Relaxed structures from a DFT study of these cases:
- Ge on Ga's site with added H near the interface of amorphous SiO2 on amorphous InGaZnO4 (model 2)
- Ge on Ga's site near the interface of amorphous SiO2 on amorphous InGaZnO4 (model 2)

They can include metastable forms and reference structures, such as a clean host or a free molecule. Learned potentials proposed many of the starting structures, and made any amorphous part.

A periodic cell (Ga19GeHIn20O150Si35Zn20, charge +2), relaxed in r2SCAN:
246
Lattice="11 0 0 0 11 0 0 0 26.7144" pbc="T T T"
In 8.328 5.706 0.049
O 1.316 6.98 0.078
In 10.989 9.116 0.075
Zn 8.978 1.163 0.247
O 6.981 1.404 0.198
O 3.581 9.119 0.164
Zn 10.691 3.452 0.601
O 7.241 3.91 0.566
O 6.709 6.879 0.729
O 6.832 9.451 0.914
Zn 5.885 0.102 0.992
O 9.74 10.583 1.016
Ga 2.559 10.564 1.099
Zn 2.777 7.668 1.256
O 9.855 7.854 1.337
Zn 2.333 2.629 1.69
Zn 0.011 6.328 1.683
O 3.976 6.292 1.73
O 4.22 0.095 1.827
O 9.526 2.427 1.831
O 1.494 9.18 1.798
O 0.96 4.182 1.969
O 1.595 0.904 2.106
O 9.132 5.38 2.099
In 8.557 9.242 2.268
Zn 10.539 0.774 2.464
In 7.935 3.52 2.65
In 5.778 6.696 2.594
O 3.402 3.36 3.063
O 1.339 6.792 3.061
In 2.844 5.336 3.228
O 6.605 2.113 3.424
O 7.516 7.713 3.428
Ga 4.553 10.288 3.495
Ga 1.568 8.565 3.616
O 8.942 10.877 3.554
O 6.836 5.152 3.667
O 3.507 8.772 3.682
In 0.13 3.649 3.815
Ga 8.643 6.114 3.82
O 6.359 10.267 3.758
Zn 4.793 2.446 4.001
Zn 1.928 0.786 4.119
O 0.242 1.684 4.297
Ga 7.37 0.741 4.428
O 4.473 6.305 4.41
O 3.825 0.672 4.49
O 9.269 4.189 4.494
O 0.914 10.022 4.586
O 9.775 6.94 4.977
O 1.581 4.686 5.146
Zn 6.921 8.754 5.076
Zn 10.08 0.173 5.152
Ga 5.782 5.217 5.307
Ga 3.737 7.779 5.412
O 4.621 3.71 5.633
O 1.827 7.828 5.579
O 8.634 1.455 5.654
O 5.003 9.11 5.93
O 6.635 6.857 6.109
O 8.285 9.68 6.106
Ga 2.828 3.671 6.156
In 0.308 6.376 6.164
O 6.156 1.027 6.252
O 7.078 4.34 6.432
Ga 1.126 9.514 6.435
In 4.268 0.175 6.528
O 2.547 1.854 6.475
In 9.069 3.344 6.496
O 0.008 0.001 6.896
O 4.018 6.711 6.995
Zn 6.161 2.765 7.195
Zn 7.857 0.457 7.274
O 10.989 3.067 7.345
Ga 7.643 5.931 7.338
O 2.685 9.963 7.317
Ga 0.936 1.481 7.372
Zn 5.552 7.876 7.436
O 10.918 8.388 7.481
Ga 9.093 8.888 7.508
O 9.431 5.329 7.591
O 2.759 4.178 7.964
O 8.028 2.343 8.143
O 1.105 6.154 8.165
Ga 3.013 6.093 8.341
O 8.26 7.491 8.402
Zn 0.789 4.243 8.641
O 4.464 0.669 8.662
O 8.429 10.185 8.747
Zn 3.372 2.44 8.821
O 5.399 3.181 8.949
O 1.628 1.494 9.094
O 6.891 5.532 9.088
O 5.419 8.74 9.065
Ga 0.726 7.907 9.216
In 3.575 9.751 9.201
Ga 9.224 5.997 9.4
O 2.635 7.746 9.543
O 4.146 5.714 9.826
Ga 8.537 2.671 9.855
Ge 5.577 4.654 9.863
O 0.571 9.626 10.042
Zn 9.867 10.564 10.015
In 7.153 8.981 10.131
O 9.904 1.492 10.205
O 10.431 7.091 10.235
H 7.286 6.458 10.309
O 9.231 4.364 10.358
Ga 0.626 1.971 10.527
In 5.187 1.248 10.597
O 0.986 3.835 10.697
O 3.728 2.73 10.797
O 7.76 7.011 11.004
O 7.262 2.046 11.087
O 3.533 10.611 11.115
Ga 3.662 7.059 11.184
O 6.115 10.487 11.312
O 8.764 9.641 11.474
Ga 2.656 3.896 11.634
O 5.934 4.677 11.596
In 1.585 10.14 11.783
Zn 10.428 4.626 11.923
O 5.246 7.757 11.941
O 0.919 1.124 12.104
O 2.941 5.648 12.228
In 9.702 7.906 12.211
O 2.662 8.258 12.271
In 7.585 0.283 12.473
Zn 6.934 3.317 12.626
O 10.762 6.254 12.824
In 6.665 6.359 12.771
In 4.394 9.548 12.816
Zn 1.435 7.019 13.197
O 0.291 9.032 13.3
O 6.088 1.812 13.432
O 2.48 3.384 13.382
O 8.007 4.699 13.504
O 10.271 3.437 13.585
O 8.174 7.534 13.72
O 8.994 0.713 13.791
O 2.421 10.46 13.815
In 0.869 2.076 13.928
O 5.619 10.459 14.176
In 3.375 4.998 14.286
O 5.237 6.08 14.368
Si 1.113 9.821 14.498
Si 9.113 4.073 14.567
Si 5.559 0.983 14.74
O 0.133 0.039 14.993
O 2.11 6.458 15.076
Si 9.485 10.956 15.108
O 4.09 1.498 15.202
O 8.905 9.469 15.226
Si 8.149 8.057 15.266
O 8.245 2.988 15.392
O 4.003 8.156 15.503
Si 5.268 7.141 15.637
O 6.571 8.056 15.65
O 1.603 2.478 15.74
O 9.802 4.988 15.725
O 1.419 8.878 15.759
O 6.539 1.158 16.026
Si 2.509 7.726 16.038
Si 3.127 2.372 16.149
O 3.846 3.941 16.155
O 8.847 7.216 16.429
O 9.123 0.744 16.455
Si 7.938 1.838 16.482
O 5.071 6.178 16.917
Si 9.36 5.823 17.057
Si 4.63 4.708 17.426
O 2.603 7.496 17.611
O 3.148 1.899 17.672
O 5.896 3.848 17.841
O 8.186 5.064 17.87
O 7.97 2.413 17.982
O 10.514 6.165 18.132
O 0.733 0.76 18.417
Si 7.379 3.817 18.505
O 3.625 4.813 18.654
Si 2.004 1.743 18.803
Si 2.587 7.898 19.186
O 1.394 3.164 19.264
O 9.853 9.762 19.271
O 2.994 9.436 19.446
Si 10.85 0.029 19.582
Si 10.842 6.534 19.691
O 1.126 7.507 19.721
O 2.882 1.062 19.982
O 3.648 7.022 20.013
O 7.354 3.846 20.11
Si 3.789 5.43 20.158
O 9.931 1.12 20.378
O 9.693 7.411 20.438
O 0.111 5.133 20.477
Si 2.56 10.577 20.526
Si 9.291 8.972 20.62
O 0.963 10.472 20.634
Si 1.244 3.981 20.655
O 5.244 5.199 20.744
O 2.637 4.728 21.035
O 7.703 9.021 20.992
Si 6.5 4.424 21.366
Si 9.392 0.574 21.816
O 0.962 2.877 21.805
O 7.77 0.516 21.922
O 9.825 9.962 21.855
O 3.208 10.456 21.972
O 7.379 5.458 22.212
Si 7.25 9.986 22.247
O 5.911 3.227 22.278
O 5.662 9.832 22.345
O 10.028 1.51 22.969
Si 4.41 10.582 23.016
Si 0.447 2.265 23.195
O 4.896 1.072 23.396
O 9.635 4.976 23.427
O 8.834 7.383 23.372
Si 8.265 5.862 23.496
Si 5.338 2.596 23.628
O 7.856 9.708 23.741
O 1.375 1.21 24.035
O 3.978 3.326 24.203
O 0.473 3.468 24.272
O 0.945 6.003 24.388
Si 8.893 8.64 24.389
O 3.872 9.884 24.364
Si 10.779 4.886 24.533
O 6.472 2.779 24.79
O 10.333 9.148 24.849
O 7.521 5.6 24.88
O 3.182 7.343 24.95
Si 4.019 8.666 25.392
Si 2.069 6.307 25.508
O 5.598 8.317 25.459
Si 1.191 1.251 25.653
Si 3.486 3.466 25.728
O 8.194 8.133 25.804
O 2.793 4.9 25.968
O 10.218 4.907 26.092
O 10.768 1.801 26.212
O 2.375 2.33 26.27
O 1.52 10.788 26.264
Si 6.369 2.857 26.407
Si 6.765 8.234 26.543
O 4.761 3.113 26.711

A periodic cell (Ga19GeHIn20O150Si35Zn20, charge +2), relaxed in r2SCAN:
246
Lattice="11 0 0 0 11 0 0 0 26.7144" pbc="T T T"
In 10.996 9.023 0.037
In 8.412 5.776 0.074
Zn 9.03 1.156 0.223
O 6.995 1.449 0.179
O 3.539 9.038 0.159
Zn 10.749 3.506 0.598
O 7.261 3.947 0.55
O 6.727 6.894 0.741
Zn 5.876 0.144 0.923
O 6.786 9.464 0.902
O 9.74 10.535 0.98
Ga 2.553 10.496 1.088
Zn 2.674 7.547 1.224
O 9.747 7.796 1.28
Zn 2.385 2.539 1.686
O 3.958 6.222 1.693
O 4.227 0.054 1.792
O 9.582 2.408 1.827
O 1.448 9.16 1.813
O 1.047 4.073 2.007
O 1.616 0.841 2.137
O 9.099 5.325 2.1
In 8.498 9.216 2.232
Zn 10.734 6.537 2.305
Zn 10.575 0.702 2.419
In 7.913 3.442 2.578
In 5.731 6.649 2.571
O 3.496 3.283 3.021
O 1.482 6.811 2.975
In 2.836 5.22 3.172
O 6.624 2.023 3.394
O 7.47 7.648 3.446
Ga 4.567 10.266 3.457
O 8.968 10.795 3.536
O 6.774 5.072 3.648
Ga 1.629 8.578 3.624
O 3.54 8.751 3.705
In 0.062 3.568 3.753
Ga 8.509 6.003 3.815
O 6.366 10.197 3.765
Zn 4.83 2.382 4.018
Zn 1.93 0.783 4.164
O 0.213 1.627 4.314
Ga 7.406 0.653 4.371
O 9.175 4.06 4.418
O 4.446 6.24 4.412
O 3.839 0.623 4.492
O 10.055 6.762 4.454
O 0.934 9.995 4.624
Zn 10.115 0.096 5.144
O 1.551 4.603 5.115
Zn 6.88 8.691 5.091
Ga 5.749 5.151 5.313
Ga 3.729 7.714 5.422
O 4.61 3.628 5.642
O 1.804 7.773 5.567
O 8.617 1.31 5.653
O 5.012 9.028 5.967
In 0.281 6.295 6.073
O 6.66 6.754 6.125
O 8.28 9.555 6.134
Ga 2.794 3.605 6.158
O 6.135 0.948 6.276
In 9.05 3.211 6.396
O 7.071 4.252 6.419
In 4.25 0.1 6.521
O 2.469 1.785 6.457
Ga 1.105 9.452 6.463
O 10.988 10.935 6.939
O 3.987 6.677 7.012
O 9.589 5.274 7.14
Zn 6.129 2.693 7.159
Zn 7.816 0.348 7.267
Ga 7.799 5.823 7.252
O 2.681 9.883 7.324
Ga 0.897 1.434 7.434
O 10.873 2.955 7.463
Zn 5.563 7.778 7.461
O 10.887 8.31 7.481
Ga 9.075 8.825 7.574
O 2.837 4.11 7.94
O 8.012 2.254 8.124
O 1.072 6.09 8.179
Ga 2.965 5.959 8.314
O 8.252 7.356 8.364
Zn 0.004 4.491 8.624
O 4.414 0.65 8.653
Zn 3.27 2.418 8.843
O 8.38 10.092 8.801
O 5.425 3.131 8.967
O 7.159 5.26 9.063
O 5.425 8.711 9.068
O 1.613 1.365 9.152
Ga 0.672 7.783 9.229
In 3.564 9.698 9.193
O 2.606 7.66 9.597
Ge 5.662 4.673 9.716
O 4.33 5.807 9.689
Ga 8.589 2.671 9.787
Ga 8.754 6.175 9.815
Zn 9.846 10.543 10.012
O 9.457 4.378 10.139
O 0.504 9.52 10.094
O 9.902 1.474 10.255
O 10.36 7.031 10.273
In 7.061 8.962 10.271
In 5.285 1.319 10.463
Ga 0.633 1.971 10.547
O 3.735 2.644 10.831
O 1.023 3.804 10.817
O 7.313 2.193 11.093
Ga 3.704 7.085 11.149
O 3.495 10.481 11.116
O 7.871 7.094 11.177
O 6.117 10.609 11.306
O 8.74 9.723 11.535
O 5.878 4.728 11.565
Ga 2.679 3.797 11.683
In 1.56 10.113 11.777
Zn 10.574 4.696 11.881
H 4.901 4.928 11.862
O 5.306 7.856 11.898
O 0.942 1.123 12.142
O 3.525 5.438 12.152
In 9.675 7.951 12.226
O 2.681 8.116 12.358
In 7.627 0.374 12.454
Zn 6.999 3.354 12.682
In 6.734 6.529 12.845
In 4.365 9.585 12.85
O 10.769 6.292 12.87
O 6.123 1.865 13.442
Zn 1.331 7.169 13.373
O 0.307 9.044 13.368
O 2.364 3.538 13.453
O 7.991 4.81 13.464
O 10.231 3.525 13.581
O 9.032 0.794 13.793
O 2.46 10.437 13.81
In 0.801 2.146 13.933
O 8.229 7.634 13.858
O 5.623 10.505 14.18
In 3.392 5.098 14.317
O 5.28 6.199 14.395
Si 1.143 9.876 14.536
Si 9.093 4.191 14.555
Si 5.583 1.027 14.744
O 0.163 0.097 14.996
Si 9.512 0.065 15.13
O 2.129 6.536 15.133
O 4.116 1.564 15.194
O 8.887 9.611 15.343
O 8.181 3.121 15.361
Si 8.178 8.177 15.388
O 4.027 8.233 15.568
O 1.598 2.468 15.74
O 9.756 5.11 15.719
Si 5.295 7.222 15.702
O 6.598 8.132 15.773
O 1.445 8.953 15.815
O 6.582 1.203 16.019
Si 3.123 2.408 16.144
Si 2.537 7.803 16.106
O 3.83 3.992 16.157
O 9.2 0.938 16.433
Si 7.949 1.955 16.464
O 8.912 7.353 16.542
O 5.054 6.217 16.937
Si 9.353 5.905 17.095
Si 4.603 4.75 17.448
O 3.153 1.935 17.667
O 2.613 7.549 17.669
O 5.871 3.898 17.873
O 8.137 5.167 17.864
O 7.977 2.52 17.965
O 10.531 6.143 18.167
O 0.743 0.768 18.417
Si 7.365 3.903 18.517
O 3.585 4.864 18.66
Si 2.008 1.761 18.801
O 1.389 3.181 19.258
Si 2.579 7.927 19.254
O 9.869 9.765 19.264
O 2.995 9.459 19.512
Si 10.849 0.046 19.583
Si 10.84 6.537 19.727
O 1.111 7.527 19.759
O 2.893 1.086 19.977
O 7.377 3.914 20.12
O 3.627 7.036 20.075
Si 3.771 5.441 20.182
O 9.91 1.13 20.359
O 9.67 7.415 20.436
O 0.116 5.138 20.511
Si 9.277 8.982 20.609
Si 2.554 10.622 20.566
Si 1.241 3.973 20.667
O 5.241 5.207 20.721
O 0.957 10.52 20.655
O 7.684 9.044 20.961
O 2.638 4.711 21.054
Si 6.493 4.453 21.378
Si 9.377 0.583 21.803
O 0.962 2.842 21.784
O 9.809 9.97 21.84
O 7.755 0.533 21.896
O 3.179 10.525 22.021
Si 7.223 10.007 22.219
O 5.9 3.235 22.255
O 7.329 5.491 22.254
O 5.631 9.87 22.312
O 10.024 1.501 22.96
Si 4.407 10.618 23.041
Si 0.448 2.249 23.188
O 4.91 1.1 23.422
O 9.608 4.977 23.405
O 8.824 7.402 23.367
Si 8.255 5.882 23.518
Si 5.337 2.632 23.625
O 7.823 9.723 23.71
O 1.381 1.207 24.032
O 3.978 3.369 24.187
O 0.467 3.469 24.235
O 0.932 6.001 24.285
Si 8.868 8.67 24.373
O 3.899 9.92 24.399
Si 10.772 4.885 24.495
O 6.484 2.831 24.768
O 3.203 7.349 24.813
O 10.304 9.188 24.826
O 7.549 5.64 24.923
Si 2.049 6.365 25.396
O 5.581 8.293 25.45
Si 4.003 8.649 25.374
Si 1.215 1.256 25.655
Si 3.478 3.524 25.713
O 8.17 8.184 25.792
O 2.753 4.952 25.92
O 10.236 4.901 26.053
O 10.8 1.822 26.216
O 2.398 2.351 26.257
O 1.538 10.793 26.262
Si 6.38 2.91 26.385
Si 6.742 8.235 26.536
O 1.298 7.133 26.611
O 4.771 3.181 26.683

A periodic cell (Ga19GeHIn20O150Si35Zn20, charge +2), relaxed in r2SCAN:
246
Lattice="11 0 0 0 11 0 0 0 26.7144" pbc="T T T"
In 8.32 5.685 0.026
O 1.316 6.978 0.06
In 10.997 9.095 0.066
Zn 8.972 1.133 0.225
O 6.968 1.379 0.184
O 3.574 9.101 0.166
Zn 10.68 3.43 0.576
O 7.235 3.888 0.552
O 6.708 6.865 0.713
O 6.828 9.437 0.91
Zn 5.874 0.082 0.992
O 9.74 10.561 1
Ga 2.55 10.546 1.105
Zn 2.763 7.647 1.266
O 9.865 7.831 1.322
Zn 2.331 2.612 1.672
Zn 0.018 6.301 1.665
O 3.979 6.279 1.731
O 4.211 0.075 1.835
O 9.517 2.392 1.797
O 1.488 9.167 1.812
O 0.959 4.157 1.936
O 9.133 5.359 2.043
O 1.584 0.892 2.107
In 8.566 9.212 2.246
Zn 10.526 0.755 2.455
In 7.94 3.496 2.628
In 5.776 6.693 2.584
O 3.401 3.338 3.05
O 1.364 6.766 3.027
In 2.864 5.317 3.238
O 6.606 2.085 3.406
O 7.502 7.707 3.405
Ga 4.532 10.264 3.501
O 8.941 10.839 3.539
O 6.843 5.141 3.631
Ga 1.548 8.53 3.632
Ga 8.653 6.111 3.744
O 3.488 8.753 3.712
In 0.159 3.624 3.787
O 6.338 10.244 3.771
Zn 4.79 2.416 3.978
Zn 1.898 0.75 4.118
O 0.223 1.664 4.312
Ga 7.375 0.704 4.389
O 9.271 4.136 4.405
O 4.473 6.281 4.429
O 3.797 0.655 4.496
O 0.889 9.993 4.602
O 9.828 6.951 4.828
O 1.592 4.65 5.141
Zn 6.925 8.729 5.081
Zn 10.073 0.11 5.158
Ga 5.812 5.195 5.286
Ga 3.724 7.754 5.442
O 8.615 1.387 5.641
O 4.654 3.667 5.618
O 1.798 7.794 5.583
O 5.013 9.076 5.944
In 0.262 6.338 6.149
O 6.654 6.827 6.091
O 8.291 9.652 6.126
Ga 2.846 3.666 6.168
O 6.136 1.003 6.273
In 9.095 3.274 6.4
O 7.123 4.307 6.376
In 4.27 0.113 6.508
O 2.533 1.853 6.548
Ga 1.099 9.477 6.456
O 0.001 10.98 6.918
O 3.987 6.742 7.039
Zn 6.119 2.774 7.113
Ga 7.852 5.935 7.174
Zn 7.827 0.425 7.28
O 9.603 5.286 7.255
O 2.675 9.941 7.309
Ga 0.905 1.467 7.436
O 10.926 3.009 7.461
Zn 5.578 7.819 7.463
O 10.887 8.353 7.498
Ga 9.072 8.889 7.565
O 2.965 4.155 7.949
O 8.038 2.335 8.122
O 1.093 6.09 8.202
Ga 2.981 6.009 8.341
O 8.211 7.442 8.347
O 4.411 0.705 8.635
Zn 3.267 2.374 8.687
Zn 10.989 4.506 8.711
H 7.161 4.349 8.791
O 8.363 10.147 8.798
O 7.131 5.309 8.931
O 5.632 3.143 9.032
O 5.404 8.8 9.04
O 1.633 1.397 9.164
Ga 0.655 7.806 9.238
In 3.522 9.734 9.199
O 2.596 7.735 9.576
Ga 8.553 2.608 9.842
O 4.217 5.797 9.814
Ga 8.715 6.155 9.767
O 0.5 9.543 10.089
Zn 9.814 10.511 10.056
O 9.901 1.443 10.223
Ge 5.126 4.349 10.189
O 9.366 4.341 10.191
O 10.329 7.011 10.224
In 7.049 8.925 10.262
In 5.285 1.259 10.445
Ga 0.601 1.979 10.533
O 3.875 3.09 10.751
O 0.934 3.817 10.777
O 7.288 2.064 11.118
O 7.853 7.077 11.131
O 3.505 10.683 11.08
Ga 3.661 7.129 11.169
O 6.076 10.544 11.336
O 8.708 9.691 11.543
Ga 2.531 3.973 11.687
O 5.955 4.686 11.689
In 1.564 10.154 11.767
Zn 10.437 4.672 11.923
O 5.278 7.846 11.883
O 0.953 1.152 12.114
O 2.959 5.701 12.23
In 9.656 7.919 12.234
O 2.694 8.312 12.293
In 7.563 0.295 12.53
Zn 6.988 3.332 12.694
O 10.782 6.289 12.835
In 6.685 6.422 12.756
In 4.386 9.639 12.799
Zn 1.435 7.088 13.22
O 0.306 9.051 13.314
O 2.542 3.397 13.403
O 6.108 1.852 13.472
O 8.075 4.74 13.475
O 10.313 3.473 13.606
O 9.004 0.753 13.812
O 8.173 7.558 13.807
O 2.434 10.502 13.809
In 0.888 2.09 13.941
O 5.655 10.492 14.173
In 3.426 5.047 14.289
O 5.267 6.168 14.366
Si 1.134 9.853 14.5
Si 9.149 4.118 14.574
Si 5.587 1.008 14.77
O 0.155 0.072 14.993
Si 9.507 0 15.126
O 2.146 6.498 15.073
O 4.114 1.502 15.234
Si 8.162 8.106 15.335
O 8.915 9.522 15.275
O 8.251 3.044 15.389
O 4.022 8.21 15.542
O 1.625 2.501 15.746
O 9.814 5.039 15.739
Si 5.29 7.2 15.665
O 6.589 8.114 15.744
O 1.441 8.914 15.764
O 6.579 1.179 16.046
O 3.87 3.963 16.149
Si 2.527 7.761 16.051
Si 3.147 2.395 16.16
O 9.174 0.814 16.464
Si 7.971 1.887 16.485
O 8.885 7.274 16.492
O 5.073 6.201 16.914
Si 9.38 5.861 17.083
Si 4.642 4.732 17.428
O 2.593 7.509 17.621
O 3.162 1.932 17.686
O 5.912 3.878 17.843
O 8.195 5.109 17.885
O 7.999 2.459 17.984
O 10.546 6.162 18.154
O 0.745 0.775 18.418
Si 7.393 3.853 18.511
O 3.631 4.829 18.651
Si 2.013 1.76 18.81
Si 2.592 7.911 19.197
O 1.398 3.18 19.268
O 9.865 9.77 19.265
O 2.996 9.451 19.447
Si 10.855 0.042 19.579
Si 10.857 6.541 19.713
O 1.139 7.516 19.751
O 2.89 1.074 19.987
O 3.661 7.035 20.013
O 7.364 3.859 20.114
Si 3.795 5.442 20.157
O 9.928 1.129 20.369
O 9.698 7.42 20.441
O 0.119 5.142 20.504
Si 2.563 10.589 20.529
Si 9.296 8.981 20.614
O 0.966 10.491 20.636
Si 1.253 3.989 20.664
O 5.251 5.208 20.738
O 2.647 4.738 21.036
O 7.707 9.03 20.982
Si 6.504 4.434 21.366
Si 9.391 0.582 21.808
O 0.979 2.872 21.802
O 9.827 9.971 21.848
O 7.769 0.521 21.918
O 3.209 10.451 21.974
O 7.383 5.472 22.202
Si 7.252 9.989 22.241
O 5.913 3.237 22.275
O 5.664 9.829 22.343
O 10.03 1.516 22.96
Si 4.412 10.579 23.016
Si 0.455 2.259 23.189
O 4.896 1.072 23.38
O 9.639 4.972 23.415
O 8.846 7.384 23.366
Si 8.274 5.864 23.485
Si 5.337 2.595 23.618
O 7.86 9.709 23.732
O 1.379 1.197 24.024
O 3.975 3.321 24.194
O 0.482 3.463 24.263
O 0.95 5.997 24.373
Si 8.897 8.641 24.383
O 3.876 9.888 24.37
Si 10.784 4.879 24.52
O 6.469 2.769 24.782
O 10.336 9.15 24.842
O 7.519 5.598 24.862
O 3.183 7.34 24.935
Si 4.016 8.662 25.39
Si 2.073 6.303 25.494
O 5.596 8.313 25.452
Si 1.19 1.233 25.643
Si 3.481 3.457 25.718
O 8.193 8.134 25.794
O 2.794 4.894 25.958
O 10.22 4.897 26.075
O 10.762 1.779 26.187
O 2.369 2.32 26.26
O 1.524 10.775 26.262
Si 6.361 2.835 26.398
Si 6.764 8.224 26.534
O 4.754 3.096 26.701

A periodic cell (Ga19GeHIn20O150Si35Zn20, charge +2), relaxed in r2SCAN:
246
Lattice="11 0 0 0 11 0 0 0 26.7144" pbc="T T T"
In 0.016 9.027 0.023
In 8.415 5.784 0.057
Zn 9.037 1.162 0.21
O 7.004 1.452 0.179
O 3.556 9.042 0.159
O 7.273 3.95 0.535
Zn 10.759 3.514 0.589
O 6.728 6.899 0.732
Zn 5.883 0.147 0.924
O 6.797 9.47 0.892
O 9.752 10.539 0.956
Ga 2.568 10.499 1.085
Zn 2.688 7.551 1.222
O 9.769 7.801 1.267
Zn 2.399 2.546 1.679
O 3.966 6.223 1.699
O 4.235 0.063 1.8
O 9.598 2.415 1.829
O 1.466 9.164 1.815
O 1.058 4.08 2
O 1.622 0.848 2.13
O 9.104 5.336 2.084
In 8.518 9.217 2.205
Zn 10.751 6.538 2.289
Zn 10.589 0.701 2.397
In 7.922 3.458 2.561
In 5.738 6.663 2.567
O 3.502 3.28 3.027
O 1.493 6.813 2.979
In 2.846 5.22 3.177
O 6.634 2.035 3.378
O 7.482 7.663 3.424
Ga 4.579 10.279 3.468
O 8.999 10.8 3.506
O 6.783 5.085 3.639
Ga 1.654 8.576 3.624
In 0.071 3.558 3.738
O 3.564 8.755 3.705
Ga 8.518 6.018 3.796
O 6.383 10.217 3.757
Zn 4.844 2.385 4.027
Zn 1.941 0.774 4.144
Ga 7.445 0.663 4.321
O 0.237 1.628 4.331
O 9.188 4.073 4.4
O 4.452 6.245 4.421
O 10.06 6.783 4.436
O 3.843 0.628 4.508
O 0.959 9.99 4.629
Zn 10.124 0.09 5.139
O 1.562 4.607 5.105
Zn 6.908 8.708 5.072
Ga 5.762 5.155 5.308
Ga 3.76 7.725 5.429
O 8.62 1.322 5.622
O 4.619 3.637 5.638
O 1.84 7.767 5.577
In 0.284 6.305 6.047
O 5.037 9.048 5.961
Ga 2.805 3.614 6.149
O 6.68 6.78 6.087
O 8.319 9.585 6.091
O 6.128 0.973 6.315
In 9.06 3.223 6.373
O 7.079 4.27 6.417
In 4.257 0.114 6.546
O 2.502 1.8 6.515
Ga 1.135 9.46 6.469
O 0.005 10.943 6.931
O 4.039 6.7 7.044
O 9.597 5.287 7.107
Zn 7.822 0.372 7.247
Zn 6.157 2.712 7.192
Ga 7.817 5.856 7.218
O 2.709 9.866 7.349
Ga 0.887 1.452 7.436
O 10.895 2.988 7.429
Zn 5.622 7.815 7.45
O 10.911 8.322 7.46
Ga 9.109 8.862 7.537
O 2.862 4.139 7.929
O 8.065 2.271 8.098
O 1.05 6.097 8.161
Ga 2.93 5.998 8.259
O 8.292 7.395 8.31
Zn 10.932 4.513 8.619
O 4.393 0.676 8.688
Zn 3.243 2.399 8.789
O 8.4 10.117 8.768
O 5.58 3.086 9.047
O 7.107 5.417 9.012
O 5.427 8.712 9.072
O 1.59 1.382 9.159
Ga 0.666 7.781 9.225
In 3.575 9.71 9.233
O 2.646 7.573 9.61
Ga 8.577 2.642 9.793
O 4.261 5.504 9.774
Ga 8.736 6.232 9.801
Ge 5.872 4.577 9.876
O 0.567 9.531 10.038
Zn 9.879 10.525 9.991
O 9.399 4.397 10.114
H 3.768 4.698 10.056
O 9.898 1.454 10.23
In 7.081 9.019 10.242
O 10.351 7.055 10.272
In 5.221 1.354 10.527
Ga 0.605 1.979 10.555
O 3.721 2.865 10.734
O 0.943 3.794 10.866
O 7.329 2.153 11.11
O 7.84 7.161 11.144
O 3.48 10.553 11.135
Ga 3.57 7.103 11.268
O 6.093 10.611 11.308
O 8.755 9.755 11.509
O 6.064 4.718 11.602
Ga 2.577 3.798 11.766
In 1.527 10.134 11.791
Zn 10.491 4.693 11.909
O 5.194 7.814 11.915
O 0.93 1.135 12.144
O 3.007 5.584 12.203
In 9.622 7.965 12.264
O 2.595 8.244 12.38
In 7.614 0.377 12.453
Zn 6.998 3.359 12.714
In 6.672 6.449 12.767
O 10.7 6.298 12.88
In 4.329 9.6 12.875
Zn 1.327 7.089 13.328
O 0.247 9.07 13.345
O 6.085 1.861 13.435
O 2.518 3.375 13.514
O 8.048 4.79 13.501
O 10.284 3.498 13.609
O 8.993 0.781 13.821
O 8.125 7.621 13.815
O 2.402 10.479 13.839
In 0.825 2.09 13.976
O 5.607 10.5 14.186
In 3.404 5.063 14.305
O 5.253 6.171 14.374
Si 1.092 9.858 14.531
Si 9.133 4.158 14.581
Si 5.563 1.025 14.748
O 0.121 0.076 15.026
Si 9.47 0.029 15.146
O 2.109 6.488 15.116
O 4.096 1.528 15.222
O 8.856 9.564 15.308
O 8.225 3.084 15.387
Si 8.121 8.141 15.355
O 3.986 8.21 15.524
O 9.809 5.065 15.75
Si 5.258 7.203 15.674
O 1.579 2.45 15.79
O 6.553 8.12 15.775
O 1.394 8.9 15.782
O 6.561 1.212 16.018
Si 2.501 7.767 16.076
Si 3.116 2.393 16.164
O 3.823 3.972 16.166
O 9.149 0.863 16.473
Si 7.939 1.928 16.483
O 8.875 7.302 16.485
O 5.019 6.209 16.918
Si 9.357 5.888 17.087
Si 4.593 4.741 17.445
O 2.594 7.545 17.646
O 3.162 1.933 17.693
O 5.872 3.905 17.867
O 8.152 5.144 17.865
O 7.959 2.497 17.982
O 10.518 6.18 18.164
O 0.74 0.776 18.426
Si 7.362 3.893 18.516
O 3.585 4.854 18.666
Si 2.006 1.767 18.815
Si 2.573 7.932 19.228
O 1.388 3.189 19.264
O 9.858 9.777 19.269
O 2.986 9.467 19.488
Si 10.845 0.051 19.588
Si 10.835 6.553 19.725
O 1.111 7.536 19.756
O 2.879 1.09 20
O 3.63 7.047 20.047
O 7.366 3.915 20.119
Si 3.769 5.454 20.177
O 9.913 1.138 20.37
O 9.672 7.428 20.449
O 0.108 5.15 20.503
Si 9.274 8.993 20.616
Si 2.547 10.613 20.561
Si 1.238 3.99 20.666
O 5.234 5.225 20.733
O 0.95 10.509 20.655
O 7.682 9.055 20.97
O 2.63 4.736 21.055
Si 6.488 4.462 21.374
Si 9.379 0.592 21.812
O 0.96 2.863 21.789
O 7.757 0.544 21.912
O 9.805 9.979 21.851
O 3.177 10.493 22.014
O 7.337 5.494 22.245
Si 7.226 10.016 22.228
O 5.898 3.244 22.253
O 5.635 9.876 22.324
O 10.029 1.509 22.97
Si 4.399 10.619 23.035
Si 0.453 2.26 23.189
O 4.886 1.11 23.403
O 9.618 4.983 23.402
O 8.827 7.406 23.363
Si 8.261 5.885 23.508
Si 5.331 2.635 23.616
O 7.826 9.728 23.72
O 1.39 1.216 24.03
O 3.98 3.381 24.187
O 0.474 3.475 24.244
O 0.942 6.009 24.284
Si 8.876 8.672 24.369
O 3.898 9.932 24.402
Si 10.78 4.894 24.492
O 6.481 2.818 24.762
O 3.214 7.356 24.812
O 10.315 9.187 24.818
O 7.551 5.638 24.911
Si 2.06 6.371 25.393
O 5.591 8.303 25.439
Si 4.013 8.658 25.37
Si 1.226 1.262 25.652
Si 3.486 3.531 25.713
O 8.182 8.178 25.79
O 2.761 4.959 25.924
O 10.245 4.913 26.051
O 10.812 1.826 26.218
O 2.407 2.357 26.258
O 1.551 10.798 26.26
Si 6.386 2.91 26.377
Si 6.75 8.24 26.527
O 1.311 7.14 26.609
O 4.779 3.187 26.682
